Relaxed structures from a DFT study of a neutral Ge atom on Si's site in clean Si(001)-2×1, with its top layer of P

They can include metastable forms and reference structures, such as a clean host or a free molecule. Learned potentials proposed many of the starting structures, and made any amorphous part.

A slab (GeH32P16Si207), relaxed in r2SCAN+rVV10 with the first 64 atoms held:
256
Lattice="15.3748 0 0 0 15.3748 0 0 0 32.5" pbc="T T F"
H 1.133 1.922 6
H 2.711 1.922 6
H 4.977 1.922 6
H 6.554 1.922 6
H 8.82 1.922 6
H 10.398 1.922 6
H 12.664 1.922 6
H 14.242 1.922 6
H 1.133 5.766 6
H 2.711 5.766 6
H 4.977 5.766 6
H 6.554 5.766 6
H 8.82 5.766 6
H 10.398 5.766 6
H 12.664 5.766 6
H 14.242 5.766 6
H 1.133 9.609 6
H 2.711 9.609 6
H 4.977 9.609 6
H 6.554 9.609 6
H 8.82 9.609 6
H 10.398 9.609 6
H 12.664 9.609 6
H 14.242 9.609 6
H 1.133 13.453 6
H 2.711 13.453 6
H 4.977 13.453 6
H 6.554 13.453 6
H 8.82 13.453 6
H 10.398 13.453 6
H 12.664 13.453 6
H 14.242 13.453 6
Si 0 1.922 6.968
Si 3.844 1.922 6.968
Si 7.687 1.922 6.968
Si 11.531 1.922 6.968
Si 0 5.766 6.968
Si 3.844 5.766 6.968
Si 7.687 5.766 6.968
Si 11.531 5.766 6.968
Si 0 9.609 6.968
Si 3.844 9.609 6.968
Si 7.687 9.609 6.968
Si 11.531 9.609 6.968
Si 0 13.453 6.968
Si 3.844 13.453 6.968
Si 7.687 13.453 6.968
Si 11.531 13.453 6.968
Si 0 0 8.327
Si 3.844 0 8.327
Si 7.687 0 8.327
Si 11.531 0 8.327
Si 0 3.844 8.327
Si 3.844 3.844 8.327
Si 7.687 3.844 8.327
Si 11.531 3.844 8.327
Si 0 7.687 8.327
Si 3.844 7.687 8.327
Si 7.687 7.687 8.327
Si 11.531 7.687 8.327
Si 0 11.531 8.327
Si 3.844 11.531 8.327
Si 7.687 11.531 8.327
Si 11.531 11.531 8.327
Si 1.922 0 9.68
Si 5.765 0 9.69
Si 9.609 0 9.68
Si 13.453 0 9.69
Si 1.922 3.844 9.68
Si 5.764 3.841 9.688
Si 9.611 3.841 9.677
Si 13.453 3.844 9.69
Si 1.922 7.687 9.68
Si 5.766 7.687 9.69
Si 9.609 7.687 9.68
Si 13.453 7.687 9.69
Si 1.922 11.531 9.68
Si 5.764 11.534 9.688
Si 9.611 11.534 9.677
Si 13.453 11.531 9.69
Si 1.922 1.922 11.034
Si 9.609 1.921 11.034
Si 1.922 5.766 11.034
Si 5.762 5.762 11.049
Si 9.613 5.762 11.029
Si 1.922 9.609 11.034
Si 5.762 9.613 11.049
Si 9.613 9.613 11.029
Si 1.922 13.453 11.034
Si 9.609 13.454 11.034
Si 5.765 1.921 11.053
Si 13.453 1.922 11.053
Si 13.453 5.766 11.054
Si 13.453 9.609 11.054
Si 5.765 13.454 11.053
Si 13.453 13.453 11.053
Si 0.011 1.922 12.403
Si 3.832 1.922 12.403
Si 7.699 1.918 12.403
Si 11.52 1.922 12.403
Si 7.699 5.739 12.385
Si 0.011 5.766 12.403
Si 3.832 5.765 12.404
Si 11.52 5.765 12.404
Si 0.011 9.609 12.403
Si 3.832 9.61 12.404
Si 7.699 9.636 12.385
Si 11.52 9.61 12.404
Si 0.011 13.453 12.403
Si 3.832 13.453 12.403
Si 7.699 13.457 12.403
Si 11.52 13.453 12.403
Si 0.017 0 13.762
Si 3.826 0 13.763
Si 7.705 0 13.763
Si 11.514 0 13.763
Si 0.018 3.844 13.762
Si 3.826 3.843 13.763
Si 7.705 3.837 13.762
Si 11.514 3.843 13.763
Si 0.018 7.687 13.763
Si 3.819 7.687 13.763
Ge 7.706 7.687 13.765
Si 11.521 7.687 13.764
Si 0.018 11.531 13.762
Si 3.826 11.532 13.763
Si 7.705 11.538 13.763
Si 11.514 11.532 13.763
Si 5.765 0 15.086
Si 13.453 0 15.085
Si 5.765 3.844 15.085
Si 13.453 3.844 15.085
Si 5.738 7.687 15.106
Si 13.457 7.687 15.087
Si 5.765 11.531 15.085
Si 13.453 11.531 15.085
Si 1.922 0 15.159
Si 9.61 0 15.159
Si 1.922 3.844 15.159
Si 9.61 3.844 15.158
Si 1.918 7.687 15.16
Si 9.637 7.687 15.18
Si 1.921 11.531 15.159
Si 9.61 11.531 15.158
Si 5.765 1.922 16.43
Si 13.453 1.922 16.43
Si 5.761 5.762 16.436
Si 13.454 5.765 16.43
Si 5.761 9.613 16.436
Si 13.454 9.61 16.43
Si 5.765 13.453 16.43
Si 13.453 13.453 16.43
Si 1.922 1.922 16.533
Si 9.61 1.922 16.533
Si 1.921 5.765 16.534
Si 9.614 5.762 16.54
Si 1.921 9.61 16.534
Si 9.614 9.613 16.54
Si 1.922 13.453 16.533
Si 9.61 13.453 16.533
Si 3.898 1.922 17.841
Si 7.633 1.922 17.84
Si 11.587 1.922 17.841
Si 15.32 1.922 17.841
Si 3.895 5.762 17.846
Si 7.633 5.766 17.841
Si 11.59 5.762 17.846
Si 15.32 5.765 17.842
Si 3.895 9.612 17.846
Si 7.633 9.609 17.841
Si 11.59 9.612 17.846
Si 15.32 9.61 17.842
Si 3.898 13.453 17.841
Si 7.632 13.453 17.84
Si 11.587 13.453 17.841
Si 15.32 13.453 17.841
Si 3.923 0 19.2
Si 7.608 0 19.2
Si 11.61 0 19.2
Si 15.296 0 19.201
Si 3.921 3.841 19.204
Si 7.609 3.844 19.2
Si 11.613 3.841 19.204
Si 15.296 3.843 19.201
Si 3.922 7.687 19.201
Si 7.609 7.687 19.201
Si 11.611 7.687 19.201
Si 15.296 7.687 19.201
Si 3.92 11.534 19.204
Si 7.608 11.531 19.2
Si 11.613 11.534 19.204
Si 15.296 11.532 19.201
Si 1.922 0 20.397
Si 9.609 0 20.396
Si 1.92 3.842 20.4
Si 9.609 3.843 20.397
Si 1.921 7.687 20.398
Si 9.61 7.687 20.397
Si 1.92 11.533 20.4
Si 9.609 11.531 20.397
Si 5.766 0 20.715
Si 13.453 0 20.717
Si 5.766 3.843 20.716
Si 13.455 3.842 20.719
Si 5.765 7.687 20.716
Si 13.453 7.687 20.717
Si 5.766 11.532 20.716
Si 13.455 11.533 20.719
Si 1.921 1.921 21.684
Si 9.609 1.922 21.682
Si 1.921 5.765 21.683
Si 9.609 5.765 21.682
Si 1.921 9.609 21.683
Si 9.609 9.609 21.682
Si 1.921 13.454 21.684
Si 9.609 13.453 21.682
Si 5.766 1.921 22.136
Si 13.454 1.921 22.138
Si 5.766 5.765 22.136
Si 13.454 5.765 22.137
Si 5.766 9.609 22.136
Si 13.453 9.609 22.137
Si 5.766 13.453 22.136
Si 13.454 13.454 22.138
Si 3.624 1.922 23.249
Si 7.908 1.921 23.249
Si 11.31 1.922 23.249
Si 3.623 5.765 23.249
Si 7.908 5.766 23.248
Si 11.311 5.765 23.249
Si 3.623 9.61 23.249
Si 7.908 9.609 23.248
Si 11.311 9.61 23.248
Si 3.623 13.453 23.249
Si 7.908 13.454 23.249
Si 11.31 13.453 23.249
Si 0.221 1.92 23.252
Si 0.221 5.766 23.25
Si 0.221 9.609 23.25
Si 0.221 13.455 23.252
P 0.773 0 24.526
P 3.072 0 24.524
P 8.459 0 24.523
P 10.757 0 24.523
P 0.774 3.844 24.524
P 3.072 3.844 24.523
P 8.461 3.844 24.522
P 10.759 3.843 24.522
P 0.773 7.687 24.524
P 3.071 7.687 24.522
P 8.46 7.687 24.522
P 10.758 7.688 24.522
P 0.774 11.531 24.524
P 3.072 11.531 24.523
P 8.461 11.531 24.522
P 10.759 11.531 24.522
